Relaxed surfaces of Zn3TeS2 (I-4m2)

Miller indices refer to the conventional cell with roughly a = 4.0 Å, c = 17.0 Å. A slab's termination, or an adsorbate's site, needn't be the most stable one. Unless it was free, the lattice is the bulk crystal's, which may come from another functional.

A (116) slab (12 S, 6 Te and 18 Zn atoms), relaxed in r2SCAN+rVV10:
36
Lattice="5.6335 0 0 0 11.8692 0 0 0 24.5042" pbc="T T F"
Te 4.16 9.917 6.87
S 4.2 5.585 7.165
S 4.27 1.819 7.436
Zn 5.083 7.632 7.574
Zn 5.326 3.76 7.878
Zn 5.489 11.838 7.921
Zn 2.819 5.592 9.03
Te 1.476 7.809 9.15
Zn 3.008 9.932 9.23
Zn 2.912 1.777 9.301
S 1.492 3.673 9.286
S 1.522 11.757 9.476
S 4.306 1.695 11.242
Zn 0.06 3.6 11.182
Te 4.29 5.782 11.189
S 4.311 9.8 11.244
Zn 0.122 7.923 11.365
Zn 0.092 11.682 11.378
Zn 2.938 1.615 13.139
Zn 2.908 9.724 13.127
Te 1.473 3.755 13.315
Zn 2.876 5.937 13.322
S 1.489 7.842 13.262
S 1.495 11.606 13.26
S 4.339 9.649 15.028
S 4.308 5.864 15.218
Zn 0.096 7.76 15.203
Zn 0.191 11.474 15.275
Te 4.292 1.728 15.354
Zn 0.002 3.945 15.475
Zn 2.509 5.777 16.626
Zn 2.672 9.568 16.583
Zn 2.266 1.905 16.93
S 1.453 7.719 17.068
S 1.383 3.952 17.339
Te 1.343 11.489 17.634

A (100) slab (12 S, 6 Te and 18 Zn atoms), relaxed in r2SCAN+rVV10:
36
Lattice="3.9835 0 0 0 16.6697 0 0 0 24.2188" pbc="T T F"
Te 1.992 12.479 6.773
S 1.992 1.145 7.106
S 1.992 7.281 7.096
Zn 0 6.231 7.447
Zn 0 0.193 7.673
Zn 0 11.254 7.76
Te 0 4.129 8.939
Zn 1.992 2.458 9.009
Zn 1.992 13.908 8.954
Zn 1.992 8.347 9.151
S 0 15.179 9.207
S 0 9.597 9.315
S 1.992 1.161 11.005
Zn 0 5.711 11.039
S 1.992 6.997 11.082
Zn 0 16.534 11.133
Te 1.992 12.449 11.151
Zn 0 10.822 11.319
Zn 1.992 2.487 12.9
Te 0 4.114 13.068
Zn 1.992 8.199 13.086
S 0 15.332 13.137
S 0 9.495 13.214
Zn 1.992 14.045 13.18
S 1.992 1.262 14.903
S 1.992 6.844 15.012
Zn 0 0.012 15.068
Zn 0 10.792 15.21
Zn 0 5.574 15.265
Te 1.992 12.464 15.279
Zn 1.992 2.919 16.458
Zn 1.992 8.528 16.546
Zn 1.992 14.566 16.772
S 0 9.479 17.113
S 0 15.616 17.122
Te 0 4.144 17.446

A (110) slab (20 S, 10 Te and 30 Zn atoms), relaxed in r2SCAN+rVV10:
60
Lattice="5.6335 0 0 0 16.6697 0 0 0 28.3439" pbc="T T F"
Te 4.018 4.024 8.132
Te 1.615 12.646 8.132
Zn 0.179 5.654 8.276
Zn 5.455 11.016 8.276
Zn 0 0 8.424
S 1.537 1.44 8.656
S 1.551 7.248 8.666
S 4.082 9.422 8.666
S 4.097 15.23 8.656
Zn 5.508 2.666 9.878
Zn 2.938 5.782 9.878
Zn 2.696 10.887 9.878
Zn 0.126 14.004 9.878
Zn 2.817 0 10.041
Zn 0 8.335 10.072
Te 1.403 4.208 11.3
Te 4.231 12.462 11.3
S 4.239 1.312 11.371
S 4.233 7.023 11.418
S 1.401 9.647 11.418
S 1.394 15.357 11.371
Zn 0 0 12.741
Zn 2.784 2.544 12.741
Zn 2.85 14.126 12.741
Zn 0.032 5.8 12.805
Zn 2.817 8.335 12.768
Zn 5.602 10.87 12.805
S 1.414 1.251 14.145
S 4.22 15.419 14.145
Te 4.205 4.167 14.172
S 1.414 7.084 14.199
S 4.22 9.586 14.199
Te 1.428 12.502 14.172
Zn 0.032 2.535 15.539
Zn 5.602 14.135 15.539
Zn 2.817 0 15.576
Zn 2.784 5.791 15.603
Zn 0 8.335 15.603
Zn 2.85 10.879 15.603
S 4.233 1.312 16.926
S 1.401 15.358 16.926
Te 1.403 4.127 17.043
S 4.239 7.023 16.973
S 1.394 9.647 16.973
Te 4.231 12.542 17.043
Zn 0 0 18.272
Zn 2.817 8.335 18.303
Zn 2.938 2.552 18.466
Zn 5.508 5.669 18.466
Zn 0.126 11 18.466
Zn 2.696 14.117 18.466
S 1.551 1.087 19.678
S 1.537 6.895 19.688
S 4.097 9.775 19.688
S 4.082 15.583 19.678
Zn 0 8.335 19.92
Zn 0.179 2.681 20.068
Zn 5.455 13.989 20.068
Te 4.018 4.311 20.212
Te 1.615 12.359 20.212
